Relaxed crystal structures

CaMg3CdTe5 (R3m), relaxed in r2SCAN:
{"group": "R3m", "cell": {"a": 4.651, "c": 57.708}, "sites": [["Cd", "3a", 0, 0, 0], ["Mg", "3a", 0, 0, 0.3975], ["Mg", "3a", 0, 0, 0.1279], ["Mg", "3a", 0, 0, 0.8584], ["Ca", "3a", 0, 0, 0.2625], ["Te", "3a", 0, 0, 0.0492], ["Te", "3a", 0, 0, 0.446], ["Te", "3a", 0, 0, 0.1764], ["Te", "3a", 0, 0, 0.9067], ["Te", "3a", 0, 0, 0.3162]]}

Mg3CdZnTe5 (R3m), relaxed in r2SCAN:
{"group": "R3m", "cell": {"a": 4.531, "c": 55.772}, "sites": [["Cd", "3a", 0, 0, 0], ["Mg", "3a", 0, 0, 0.401], ["Zn", "3a", 0, 0, 0.1324], ["Mg", "3a", 0, 0, 0.8637], ["Mg", "3a", 0, 0, 0.2644], ["Te", "3a", 0, 0, 0.0508], ["Te", "3a", 0, 0, 0.4514], ["Te", "3a", 0, 0, 0.18], ["Te", "3a", 0, 0, 0.9139], ["Te", "3a", 0, 0, 0.3146]]}
